Relaxed structures: K2BaMo2O8

In K2BaMo2O8, one Mo atom in 4 was replaced by Cr or Nb. All runs used one cell of 26 atoms, in which the atoms and the lattice relaxed.

K2BaMo2O8 (R-3m), relaxed in PBEsol (VASP):
{"group": "R-3m", "cell": {"a": 5.983, "c": 21.264}, "sites": [["Ba", "3a", 0, 0, 0], ["K", "6c", 0, 0, 0.1959], ["Mo", "6c", 0, 0, 0.4034], ["O", "6c", 0, 0, 0.3204], ["O", "18h", 0.0088, 0.5044, 0.2367]]}

Cr substituting for Mo in K2BaMo2O8 (R-3m), 1 in 4, relaxed in r2SCAN (VASP):
26
Lattice="-5.9334 0 0 2.9667 -5.1385 0 2.9667 -1.7128 14.2798" pbc="T T T"
Ba 2.967 -5.138 0.033
O 0 -3.426 0.247
Cr -2.967 -1.713 1.523
O -2.967 -3.283 2.066
O -4.326 -0.928 2.066
O -1.607 -0.928 2.066
K 0 -3.426 2.886
K 2.967 -5.138 4.205
O 0 -5.173 5.027
O -1.513 -2.552 5.027
O 1.513 -2.552 5.027
Mo -2.967 -1.713 5.591
O 2.967 -5.138 6.893
Ba 0 -3.426 7.13
O -2.967 -1.713 7.363
Mo 2.967 -5.138 8.665
O -1.516 -4.301 9.239
O 1.516 -4.301 9.239
O 0 -1.675 9.239
K -2.967 -1.713 10.064
K 0 -3.426 11.383
O 1.511 -5.979 12.202
O 4.422 -5.979 12.202
O 2.967 -3.458 12.202
Mo 2.967 -5.138 12.766
O 0 -3.426 14.147

Cr substituting for Mo in K2BaMo2O8 (R-3m), 1 in 4, relaxed in PBEsol (VASP):
26
Lattice="-5.9108 0 0 2.9554 -5.1189 0 2.9554 -1.7063 14.1869" pbc="T T T"
Ba 2.955 -5.119 0.034
O 0 -3.413 0.269
Cr -2.955 -1.706 1.494
O -2.955 -3.269 2.033
O -4.309 -0.925 2.033
O -1.602 -0.925 2.033
K 0 -3.413 2.874
K 2.955 -5.119 4.171
O 0 -5.146 5.007
O -1.501 -2.546 5.007
O 1.501 -2.546 5.007
Mo -2.955 -1.706 5.57
O 2.955 -5.119 6.825
Ba 0 -3.413 7.085
O -2.955 -1.706 7.339
Mo 2.955 -5.119 8.594
O -1.504 -4.281 9.168
O 1.504 -4.281 9.168
O 0 -1.676 9.168
K -2.955 -1.706 10.004
K 0 -3.413 11.31
O 1.499 -5.96 12.135
O 4.412 -5.96 12.135
O 2.955 -3.437 12.135
Mo 2.955 -5.119 12.698
O 0 -3.413 14.037

Nb substituting for Mo in K2BaMo2O8 (R-3m), 1 in 4, spin-polarized, relaxed in r2SCAN (VASP):
26
Lattice="-6.0157 0 0 3.0079 -5.2098 0 3.0079 -1.7366 14.3184" pbc="T T T"
O 0 -3.473 0.255
Nb -3.008 -1.737 1.5
O -3.008 -3.495 2.103
O -4.531 -0.857 2.103
O -1.485 -0.857 2.103
K 0 -3.473 2.985
K 3.008 -5.21 4.241
O 0 -5.266 5.084
O -1.552 -2.577 5.084
O 1.552 -2.577 5.084
Mo -3.008 -1.737 5.65
O 3.008 -5.21 6.912
Ba 0 -3.473 7.171
O -3.008 -1.737 7.418
Mo 3.008 -5.21 8.679
O -1.552 -4.369 9.242
O 1.552 -4.369 9.242
O 0 -1.682 9.242
K -3.008 -1.737 10.102
K 0 -3.473 11.365
O 1.558 -6.047 12.216
O 4.458 -6.047 12.216
O 3.008 -3.536 12.216
Mo 3.008 -5.21 12.795
O 0 -3.473 14.003
Ba -3.008 -1.737 14.286

Nb substituting for Mo in K2BaMo2O8 (R-3m), 1 in 4, spin-polarized, relaxed in PBEsol (VASP):
26
Lattice="-5.9892 0 0 2.9946 -5.1868 0 2.9946 -1.7289 14.2261" pbc="T T T"
O 0 -3.458 0.273
Nb -2.995 -1.729 1.5
O -2.995 -3.488 2.074
O -4.518 -0.849 2.074
O -1.471 -0.849 2.074
K 0 -3.458 2.958
K 2.995 -5.187 4.196
O 0 -5.234 5.061
O -1.538 -2.57 5.061
O 1.538 -2.57 5.061
Mo -2.995 -1.729 5.627
O 2.995 -5.187 6.843
Ba 0 -3.458 7.12
O -2.995 -1.729 7.392
Mo 2.995 -5.187 8.607
O -1.538 -4.346 9.17
O 1.538 -4.346 9.17
O 0 -1.682 9.17
K -2.995 -1.729 10.042
K 0 -3.458 11.285
O 1.543 -6.025 12.15
O 4.446 -6.025 12.15
O 2.995 -3.511 12.15
Mo 2.995 -5.187 12.725
O 0 -3.458 13.9
Ba -2.995 -1.729 14.217
